Relaxed surfaces of Al2GeS (I-42d)

Miller indices refer to the conventional cell with roughly a = 5.6 Å, c = 11.4 Å. A slab's termination, or an adsorbate's site, needn't be the most stable one. Unless it was free, the lattice is the bulk crystal's, which may come from another functional.

A (110) slab (12 Al, 6 Ge and 6 S atoms), relaxed in r2SCAN:
24
Lattice="6.8917 0 0 -2.4014 6.4598 0 0 0 23.7656" pbc="T T F"
Ge 2.44 3.19 6.475
S 6.817 0.032 7.037
Al 2.348 5.429 7.443
Al 0.412 2.253 7.454
Al 3.274 2.501 8.706
S 5.653 3.252 8.854
Al -1.32 5.674 8.928
Ge 3.323 0.095 9.012
S 2.163 3.302 10.818
Ge 6.81 0.003 10.915
Al -0.097 2.446 10.891
Al 2.095 5.736 10.976
Al 3.296 2.506 12.789
S 3.363 0.072 12.948
Ge 5.61 3.233 12.851
Al -1.298 5.675 12.875
Al -0.119 2.444 14.838
Ge 2.122 3.325 14.754
S 6.854 0.022 14.912
Al 2.073 5.731 15.059
Al 3.549 2.199 16.322
Al -0.789 5.483 16.311
S 5.616 3.261 16.729
Ge 1.24 6.42 17.29

A (102) slab (24 Al, 12 Ge and 12 S atoms), relaxed in r2SCAN:
48
Lattice="5.5629 0 0 0 15.8704 0 0 0 23.8494" pbc="T T F"
Ge 2.944 9.874 6.427
Ge 2.973 5.909 6.486
S 2.743 13.97 7.036
S 2.75 2.019 7.071
Al 1.757 7.932 7.313
Al 1.704 11.766 7.337
Al 1.719 0.033 7.623
Al 1.782 4.134 7.58
Al 4.059 9.848 8.62
Al 3.957 5.978 8.764
S 5.493 7.906 8.941
Ge 5.436 11.846 8.873
Al 4.121 13.869 8.916
Ge 5.384 0.052 9.035
Al 4.088 2.085 9.036
S 5.487 4.011 9.03
S 2.693 9.915 10.819
Ge 2.725 5.992 10.868
Al 1.299 11.869 10.859
S 2.685 13.91 10.911
Al 1.311 0.062 10.987
Ge 2.689 2.06 11.015
Al 1.273 7.941 10.95
Al 1.292 4.048 11.081
Al 4.073 9.94 12.768
Ge 5.47 11.929 12.834
S 5.466 0.079 12.938
Al 4.054 6.047 12.899
Al 4.093 13.926 12.862
Al 4.08 2.119 12.99
S 5.475 4.074 13.031
Ge 5.507 7.996 12.981
S 2.706 9.977 14.82
Al 1.307 11.903 14.813
Ge 2.603 13.937 14.815
Al 1.34 0.119 14.933
S 2.711 6.082 14.908
Ge 2.654 2.142 14.976
Al 1.176 8.011 15.086
Al 1.278 4.14 15.229
Al 4.501 13.955 16.226
Al 4.564 9.854 16.269
Al 4.485 2.222 16.513
Al 4.539 6.056 16.536
S 5.524 0.019 16.813
S 5.531 11.97 16.778
Ge 0.162 4.115 17.422
Ge 0.192 8.079 17.363

A (211) slab (20 Al, 10 Ge and 10 S atoms), relaxed in r2SCAN with the first 14 atoms held:
40
Lattice="6.8917 0 0 0.1562 10.4576 0 0 0 25.758" pbc="T T F"
Al 4.76 9.733 10.905
Ge 5.847 5.246 11.212
Al 3.566 5.991 11.509
Ge 4.647 1.513 11.82
Al 2.366 2.255 12.127
S 3.602 8.238 12.427
Al 1.314 8.989 12.738
S 2.401 4.506 13.034
Al 0.114 5.261 13.335
Ge 1.201 0.773 13.642
Al 5.811 1.519 13.938
Ge 0.156 7.498 14.249
Al 4.767 8.24 14.557
S 5.847 3.766 14.857
Ge 6.934 9.708 6.778
S 6.126 7.444 7.583
Al 4.916 0.517 7.796
S 4.763 2.829 8.127
Al 4 7.48 8.338
Ge 3.375 9.697 8.858
Al 1.064 10.306 9.023
Al 2.884 3.536 9.194
Ge 2.423 5.902 9.299
Al 0.119 6.743 9.624
S 1.147 2.156 9.895
Al 5.816 3.004 10.283
S 7.018 8.914 10.682
Al 3.612 4.523 15.232
S 4.646 0.043 15.406
Al 2.349 0.728 15.796
Ge 3.62 6.772 16.141
Al 1.354 7.518 16.395
Ge 2.286 3.039 16.651
Al 6.871 3.729 17.223
S 1.51 9.688 17.252
Al 5.403 7.603 17.55
Al 6.131 10.244 17.576
S 0.179 6.07 17.898
Al 4.048 2.598 18.192
Ge 6.171 1.964 18.973

A (001) slab (12 Al, 6 Ge and 6 S atoms), relaxed in r2SCAN:
24
Lattice="5.5629 0 0 0 5.5629 0 0 0 30.8964" pbc="T T F"
Ge 5.325 0.176 8.056
S 2.88 2.627 8.622
Al 1.057 3.875 8.697
Al 1.352 1.171 9.769
Al 4.166 4.268 9.768
Ge 0.075 2.825 11.124
S 2.821 0.008 11.294
Al 4.247 1.437 12.583
Al 1.466 4.147 12.634
S 0.079 0.013 14.025
Ge 2.872 2.785 14.037
Al 1.495 1.391 15.448
Al 4.249 4.172 15.448
S 0.079 2.768 16.871
Ge 2.872 5.56 16.859
Al 4.247 1.345 18.313
Al 1.466 4.198 18.263
S 2.821 2.773 19.603
Ge 0.075 5.52 19.773
Al 1.352 1.611 21.127
Al 4.166 4.077 21.128
Al 1.057 4.469 22.199
S 2.88 0.155 22.274
Ge 5.325 2.606 22.84
